Relaxed structures from a DFT study of one Cu atom on free-standing monolayer 1H-WS2 with O in place of one S of the upper face

They can include metastable forms and reference structures, such as a clean host or a free molecule. Learned potentials proposed many of the starting structures, and made any amorphous part.

A slab (CuOS53W27, net moment 1 μB), relaxed in r2SCAN+rVV10:
82
Lattice="14.2655 8.2362 0 -14.2655 8.2362 0 0 0 17" pbc="T T F"
S -0.006 0.003 6.317
S -1.599 2.743 6.442
S 1.594 2.741 6.44
S 11.09 8.248 6.442
S -11.097 8.251 6.437
S -1.577 13.721 6.44
S 1.571 13.72 6.437
S -4.764 2.75 6.477
S 4.759 2.75 6.471
S -9.511 5.49 6.463
S -6.344 5.493 6.481
S -3.178 5.483 6.48
S 0 5.492 6.466
S 3.173 5.488 6.476
S 6.342 5.495 6.481
S 9.509 5.49 6.466
S -7.929 8.241 6.476
S -4.757 8.235 6.485
S -1.588 8.232 6.481
S 1.585 8.235 6.48
S 4.754 8.238 6.485
S 7.928 8.246 6.48
S -6.34 10.981 6.48
S -3.167 10.98 6.476
S -0.003 10.975 6.471
S 3.164 10.982 6.476
S 6.336 10.983 6.481
W -1.532 0.884 7.944
W 1.528 0.883 7.955
W -3.168 3.643 8.03
W 0.002 3.642 8.012
W 3.164 3.646 8.028
W -6.347 3.664 8.044
W 6.34 3.661 8.042
W -11.115 6.417 8.003
W -7.937 6.41 8.037
W -4.758 6.404 8.047
W -1.586 6.395 8.039
W 1.585 6.398 8.038
W 4.753 6.404 8.045
W 7.934 6.411 8.039
W -9.528 9.155 8.028
W -6.346 9.152 8.045
W -3.17 9.153 8.045
W -0.001 9.15 8.042
W 3.166 9.155 8.045
W 6.34 9.154 8.047
W 9.526 9.158 8.03
W -4.75 11.9 8.038
W -1.576 11.908 8.028
W 1.572 11.909 8.028
W 4.745 11.903 8.037
W -3.154 14.649 8.012
W -0.001 14.707 7.956
O -14.257 8.23 9.085
S -4.752 2.743 9.606
S -1.535 2.702 9.608
S 1.555 2.677 9.569
S 4.744 2.74 9.598
S -9.54 5.507 9.588
S -6.352 5.495 9.606
S -3.166 5.473 9.603
S 0.002 5.468 9.592
S 3.163 5.473 9.601
S 6.346 5.493 9.604
S -11.168 8.241 9.563
S -7.948 8.24 9.6
S -4.757 8.237 9.609
S -1.585 8.229 9.604
S 1.583 8.231 9.604
S 4.753 8.237 9.609
S 7.942 8.24 9.603
S 11.157 8.214 9.608
S -6.338 10.985 9.604
S -3.158 10.995 9.601
S -0.002 10.993 9.598
S 3.155 10.998 9.6
S 6.33 10.989 9.606
S -4.735 13.736 9.592
S -1.542 13.786 9.569
S 1.544 13.787 9.563
Cu -1.239 0.715 10.683

A slab (CuOS53W27, net moment 1 μB), relaxed in r2SCAN+rVV10:
82
Lattice="14.2655 8.2362 0 -14.2655 8.2362 0 0 0 17" pbc="T T F"
S -0.001 0 6.211
S -1.596 2.73 6.348
S 1.599 2.74 6.339
S -11.094 8.252 6.34
S 1.566 13.726 6.348
S 4.766 2.752 6.376
S -9.509 5.49 6.365
S -6.341 5.489 6.384
S -3.173 5.48 6.382
S -0.001 5.493 6.365
S 3.173 5.49 6.379
S 6.346 5.499 6.394
S 9.516 5.495 6.396
S -7.925 8.24 6.379
S -4.754 8.234 6.392
S -1.59 8.234 6.387
S 1.583 8.237 6.384
S 4.753 8.239 6.392
S 7.926 8.239 6.394
S 11.095 8.236 6.371
S -6.331 10.983 6.393
S -3.168 10.982 6.394
S -0.01 10.979 6.385
S 3.159 10.985 6.383
S 6.335 10.98 6.387
S 9.503 10.975 6.384
S -1.586 13.727 6.371
W -1.513 0.877 7.869
W 1.53 0.884 7.858
W -3.164 3.64 7.938
W 0.003 3.643 7.907
W 3.165 3.647 7.931
W -11.11 6.418 7.907
W -7.934 6.409 7.939
W -4.755 6.398 7.95
W -1.584 6.394 7.941
W 1.583 6.398 7.939
W 11.109 6.414 7.942
W -0.002 9.148 7.949
W -9.525 9.154 7.931
W 9.518 9.15 7.95
W -1.583 11.905 7.95
W 1.57 11.913 7.939
W 4.745 11.905 7.942
W 7.921 11.897 7.949
W 0.002 14.724 7.869
W 6.343 3.662 7.952
W 4.75 6.405 7.952
W 7.929 6.415 7.959
W -6.344 9.148 7.952
W -3.169 9.148 7.956
W 3.163 9.156 7.95
W 6.337 9.155 7.956
W -4.745 11.896 7.959
O 0.015 0.009 8.951
S -4.75 2.747 9.509
S -1.547 2.689 9.471
S 1.558 2.683 9.465
S 4.743 2.739 9.501
S -9.536 5.508 9.492
S -6.35 5.493 9.509
S -3.163 5.47 9.506
S 0.001 5.461 9.492
S 3.159 5.472 9.504
S 6.334 5.492 9.517
S -11.163 8.245 9.465
S -7.947 8.237 9.504
S -4.757 8.228 9.515
S -1.583 8.223 9.512
S 1.582 8.228 9.509
S 4.747 8.239 9.516
S 7.931 8.246 9.525
S 11.167 8.286 9.524
S -6.343 10.977 9.517
S -3.159 10.983 9.525
S 0.003 10.987 9.51
S 3.155 11 9.506
S 6.329 10.991 9.512
S -1.508 13.765 9.524
S 1.555 13.789 9.471
S 9.494 5.482 9.555
Cu 11.122 6.422 10.789

A slab (CuOS53W27, net moment 1 μB), relaxed in r2SCAN+rVV10:
82
Lattice="14.2655 8.2362 0 -14.2655 8.2362 0 0 0 17" pbc="T T F"
S -0.001 0.007 6.292
S -1.592 2.748 6.419
S 1.59 2.748 6.419
S -4.765 2.758 6.437
S 4.763 2.758 6.437
S -9.512 5.496 6.432
S -6.344 5.501 6.448
S -3.175 5.496 6.444
S -0.001 5.489 6.448
S 3.173 5.496 6.444
S 6.342 5.501 6.448
S 9.51 5.496 6.432
S -7.93 8.249 6.444
S 7.928 8.249 6.444
S -11.097 8.257 6.408
S 11.095 8.257 6.408
S -6.337 10.988 6.447
S -3.165 10.985 6.447
S -0.001 10.978 6.444
S 3.163 10.985 6.447
S 6.334 10.988 6.447
S -1.573 13.724 6.41
S 1.571 13.724 6.41
S -4.756 8.243 6.453
S -1.586 8.236 6.455
S 1.583 8.236 6.455
S 4.753 8.243 6.453
W -1.534 0.887 7.927
W 1.532 0.887 7.927
W -0.001 14.708 7.928
W -0.001 3.639 8.001
W -6.346 3.668 8.008
W -3.172 3.657 7.987
W 3.17 3.657 7.987
W 6.344 3.668 8.008
W -11.115 6.422 7.974
W -7.936 6.417 8.004
W -4.757 6.41 8.013
W -1.589 6.399 8.013
W 1.586 6.399 8.013
W 4.755 6.41 8.013
W 7.934 6.417 8.004
W 11.112 6.422 7.974
W -9.529 9.164 7.996
W -6.344 9.159 8.012
W -3.169 9.159 8.016
W -0.001 9.155 8.016
W 3.167 9.159 8.016
W 6.342 9.159 8.012
W 9.527 9.164 7.996
W -4.748 11.908 8.006
W -1.576 11.914 8
W 1.574 11.914 8
W 4.746 11.908 8.006
O -0.001 0 9.056
S -11.165 8.244 9.537
S 11.163 8.244 9.537
S -1.548 13.79 9.535
S 1.545 13.79 9.535
S -4.749 2.75 9.565
S -1.546 2.672 9.582
S 1.544 2.672 9.582
S 4.747 2.75 9.565
S -9.537 5.512 9.557
S -6.351 5.499 9.571
S -3.171 5.476 9.572
S -0.001 5.472 9.571
S 3.168 5.476 9.572
S 6.349 5.499 9.571
S 9.535 5.512 9.557
S -7.947 8.247 9.567
S -4.758 8.243 9.578
S -1.586 8.234 9.577
S 1.584 8.234 9.577
S 4.756 8.243 9.578
S 7.945 8.247 9.567
S -6.335 10.993 9.572
S -3.16 11.002 9.571
S -0.001 10.999 9.57
S 3.158 11.002 9.571
S 6.333 10.993 9.572
Cu -0.001 1.339 10.708

A slab (CuOS53W27, net moment 1 μB), relaxed in r2SCAN+rVV10:
82
Lattice="14.2655 8.2362 0 -14.2655 8.2362 0 0 0 17" pbc="T T F"
Cu -1.637 0.944 6.235
S -14.221 8.21 7.38
S -1.601 2.784 7.537
S 11.053 8.229 7.537
S 1.609 2.745 7.573
S -4.775 2.756 7.607
S 4.766 2.751 7.624
S -9.508 5.489 7.616
S -6.346 5.496 7.633
S -3.178 5.498 7.624
S 0.005 5.501 7.612
S 3.176 5.492 7.63
S 6.34 5.492 7.636
S -11.084 8.248 7.581
S -7.925 8.24 7.631
S -4.758 8.238 7.641
S -1.587 8.235 7.636
S 1.587 8.236 7.636
S 4.752 8.237 7.641
S 7.914 8.238 7.624
S -6.34 10.979 7.636
S -3.168 10.975 7.63
S 0 10.969 7.624
S 3.166 10.979 7.631
S 6.332 10.983 7.634
S -4.762 13.717 7.612
S -1.573 13.705 7.573
S 1.58 13.711 7.581
W -1.532 0.884 9.073
W 1.53 0.885 9.087
W 0.006 3.636 9.143
W -11.116 6.417 9.15
W -3.146 14.648 9.143
W -0.002 14.705 9.087
W -3.173 3.644 9.167
W 3.166 3.647 9.177
W -6.346 3.663 9.193
W 6.342 3.661 9.198
W -7.937 6.41 9.192
W -4.758 6.403 9.199
W -1.584 6.394 9.187
W 1.586 6.399 9.191
W 4.755 6.404 9.201
W 7.935 6.41 9.187
W -0.001 9.148 9.198
W -9.526 9.154 9.18
W -6.345 9.152 9.202
W -3.169 9.152 9.201
W 3.166 9.154 9.203
W 6.34 9.154 9.199
W 9.522 9.161 9.167
W -4.749 11.899 9.191
W -1.576 11.906 9.177
W 1.574 11.908 9.18
W 4.745 11.903 9.192
O -0.007 0.003 10.145
S -4.743 2.738 10.741
S -1.557 2.669 10.688
S 1.549 2.677 10.701
S 0.001 5.45 10.735
S -9.544 5.51 10.741
S -3.164 5.464 10.747
S 9.545 5.51 10.735
S -11.176 8.246 10.705
S 7.951 8.244 10.748
S 11.175 8.249 10.687
S -1.544 13.791 10.702
S 1.536 13.791 10.705
S 4.742 2.739 10.75
S -6.35 5.491 10.758
S 3.163 5.47 10.754
S 6.351 5.495 10.759
S -7.949 8.24 10.756
S -4.756 8.234 10.764
S -1.584 8.224 10.759
S 1.582 8.228 10.762
S 4.756 8.237 10.765
S -6.336 10.987 10.762
S -3.156 10.997 10.754
S -0.002 10.995 10.75
S 3.154 11 10.757
S 6.334 10.989 10.758

A slab (CuOS53W27, net moment 1 μB), relaxed in r2SCAN+rVV10:
82
Lattice="14.2655 8.2362 0 -14.2655 8.2362 0 0 0 17" pbc="T T F"
Cu -0.002 1.916 6.157
S -0.001 16.464 7.469
S -1.603 2.741 7.619
S 1.601 2.74 7.619
S -4.769 2.753 7.699
S 4.767 2.753 7.699
S -6.345 5.494 7.714
S -3.183 5.491 7.705
S -0.001 5.5 7.679
S 3.18 5.491 7.705
S 6.343 5.494 7.714
S -11.087 8.242 7.651
S -7.927 8.24 7.708
S -4.758 8.237 7.72
S -1.589 8.234 7.714
S 1.587 8.234 7.714
S 4.756 8.237 7.719
S 7.925 8.24 7.707
S 11.085 8.242 7.65
S -6.337 10.98 7.714
S -3.168 10.978 7.711
S -0.001 10.969 7.706
S 3.165 10.978 7.711
S 6.335 10.98 7.714
S -4.758 13.722 7.694
S -1.571 13.71 7.667
S 1.569 13.71 7.668
S 4.755 13.722 7.695
W -1.526 0.882 9.149
W 1.524 0.882 9.149
W -0.001 3.636 9.205
W -3.148 14.65 9.227
W 3.146 14.65 9.228
W -0.001 14.701 9.191
W -3.172 3.648 9.262
W 3.17 3.649 9.262
W 6.344 3.662 9.275
W -7.938 6.409 9.27
W -4.759 6.404 9.279
W -1.588 6.391 9.264
W 1.586 6.391 9.263
W 4.757 6.404 9.279
W 7.935 6.409 9.269
W -0.001 9.146 9.276
W -9.531 9.156 9.253
W -6.346 9.152 9.28
W -3.17 9.152 9.28
W 3.168 9.152 9.28
W 6.344 9.152 9.279
W 9.528 9.156 9.252
W -4.748 11.901 9.271
W -1.576 11.904 9.263
W 1.574 11.904 9.263
W 4.746 11.901 9.272
W 7.92 11.898 9.275
O -0.001 0.001 10.233
S -4.744 2.739 10.827
S -1.548 2.673 10.769
S 1.546 2.674 10.769
S 4.742 2.74 10.827
S -0.001 5.445 10.806
S -9.544 5.509 10.818
S -6.352 5.493 10.838
S -3.166 5.469 10.832
S 3.164 5.47 10.831
S 6.35 5.493 10.838
S 9.542 5.509 10.817
S -11.181 8.247 10.775
S -7.954 8.241 10.83
S -4.759 8.236 10.843
S -1.584 8.221 10.836
S 1.582 8.221 10.836
S 4.757 8.236 10.843
S 7.952 8.241 10.83
S 11.179 8.247 10.775
S -6.336 10.987 10.84
S -3.159 10.995 10.836
S -0.001 10.989 10.832
S 3.156 10.995 10.836
S 6.334 10.986 10.84
S -1.545 13.784 10.793
S 1.543 13.784 10.793

A slab (CuOS53W27, net moment 1 μB), relaxed in r2SCAN+rVV10:
82
Lattice="14.2655 8.2362 0 -14.2655 8.2362 0 0 0 17" pbc="T T F"
S -0.001 16.465 6.197
S -1.595 2.738 6.338
S 1.592 2.737 6.337
S -11.096 8.246 6.335
S 11.094 8.246 6.335
S -1.577 13.711 6.346
S 1.576 13.711 6.346
S -4.759 2.749 6.371
S 4.756 2.749 6.37
S -9.504 5.487 6.366
S -6.334 5.496 6.383
S -3.164 5.492 6.386
S -0.001 5.498 6.377
S 3.161 5.491 6.386
S 6.331 5.495 6.383
S 9.502 5.487 6.366
S -7.926 8.24 6.376
S -4.749 8.242 6.395
S -1.578 8.243 6.411
S 1.576 8.242 6.411
S 4.747 8.242 6.395
S 7.924 8.239 6.376
S -6.341 10.982 6.384
S -3.166 10.981 6.391
S 0 10.965 6.402
S 3.165 10.981 6.392
S 6.34 10.983 6.384
W 12.741 9.113 7.85
W -3.162 3.642 7.931
W -0.001 3.635 7.907
W 3.16 3.641 7.93
W -6.337 3.662 7.943
W 6.335 3.66 7.943
W -11.109 6.416 7.905
W -7.931 6.411 7.938
W 7.928 6.41 7.938
W 11.107 6.416 7.905
W -12.743 9.112 7.85
W -9.528 9.152 7.926
W -6.348 9.154 7.949
W 6.346 9.154 7.949
W 9.526 9.152 7.926
W -4.756 11.905 7.944
W -1.583 11.91 7.946
W 1.581 11.909 7.947
W 4.755 11.905 7.944
W -0.001 14.71 7.856
W -4.751 6.404 7.953
W -1.579 6.393 7.955
W 1.577 6.393 7.955
W 4.749 6.404 7.953
W -3.172 9.163 7.964
W -0.001 9.153 7.976
W 3.17 9.162 7.964
O 14.264 8.234 8.933
S -1.554 2.671 9.462
S 1.551 2.671 9.462
S -0.001 5.445 9.509
S -9.532 5.511 9.492
S -6.346 5.493 9.507
S -3.167 5.462 9.51
S 3.165 5.462 9.509
S 6.343 5.491 9.507
S 9.529 5.51 9.491
S -11.168 8.243 9.46
S -7.95 8.24 9.502
S -4.767 8.237 9.518
S 4.766 8.236 9.518
S 7.947 8.239 9.501
S 11.166 8.243 9.459
S -9.526 10.971 9.498
S -6.345 10.988 9.509
S -3.172 11.007 9.522
S 3.17 11.006 9.521
S 6.344 10.989 9.509
S 9.523 10.971 9.497
S -1.549 13.799 9.468
S 1.548 13.799 9.468
S -1.625 8.21 9.566
S 1.624 8.209 9.566
S -0.001 11.043 9.56
Cu 0.001 9.164 10.803

A slab (CuOS53W27, net moment 1 μB), relaxed in r2SCAN+rVV10:
82
Lattice="14.2655 8.2362 0 -14.2655 8.2362 0 0 0 17" pbc="T T F"
S -0.022 16.444 6.213
S -1.616 2.718 6.345
S 1.576 2.714 6.346
S 11.073 8.231 6.347
S -6.359 5.476 6.391
S -3.189 5.47 6.385
S -0.017 5.474 6.374
S 3.149 5.468 6.388
S 6.317 5.477 6.389
S 9.486 5.475 6.372
S -11.113 8.223 6.351
S -7.944 8.22 6.385
S -4.769 8.22 6.395
S -1.596 8.22 6.399
S 1.567 8.22 6.406
S 4.724 8.223 6.405
S 7.9 8.226 6.388
S -9.525 10.965 6.377
S -6.358 10.964 6.387
S -3.181 10.968 6.391
S -0.011 10.963 6.406
S 3.135 10.97 6.416
S 6.31 10.97 6.4
S 9.483 10.968 6.38
S -1.594 13.701 6.357
S 1.554 13.691 6.371
S 4.736 13.706 6.387
W -3.183 3.626 7.936
W -0.02 3.619 7.911
W 3.143 3.623 7.936
W -1.601 6.375 7.949
W 7.91 6.393 7.946
W 11.086 6.401 7.915
W -12.762 9.093 7.863
W -9.542 9.136 7.937
W 9.505 9.137 7.937
W 12.719 9.097 7.862
W -7.945 11.879 7.948
W -4.772 11.888 7.946
W 3.138 14.634 7.927
W -0.024 14.693 7.874
W -7.946 6.394 7.951
W -4.77 6.385 7.954
W 1.563 6.372 7.953
W 4.731 6.38 7.958
W -6.361 9.136 7.953
W -3.185 9.138 7.959
W -0.016 9.131 7.968
W 3.142 9.135 7.974
W 6.32 9.136 7.961
W -1.598 11.897 7.951
W 1.552 11.896 7.969
W 4.728 11.891 7.966
W 7.908 11.882 7.954
O -0.022 16.458 8.949
S -1.574 2.66 9.47
S 1.533 2.658 9.469
S -0.021 5.434 9.501
S 3.142 5.445 9.513
S -6.359 5.477 9.517
S -3.182 5.451 9.51
S 6.326 5.472 9.514
S 9.51 5.491 9.499
S -11.181 8.235 9.475
S -7.959 8.226 9.511
S -4.774 8.219 9.517
S -1.608 8.203 9.521
S 1.561 8.198 9.534
S 4.739 8.21 9.526
S 7.925 8.221 9.511
S 11.143 8.227 9.472
S -9.54 10.957 9.505
S -6.358 10.97 9.512
S -3.19 10.98 9.515
S 6.326 10.969 9.523
S 9.505 10.957 9.507
S 4.72 13.735 9.516
S -1.577 13.776 9.485
S 1.521 13.822 9.529
S -0.062 10.959 9.564
S 3.174 10.964 9.574
Cu 1.549 11.955 10.787
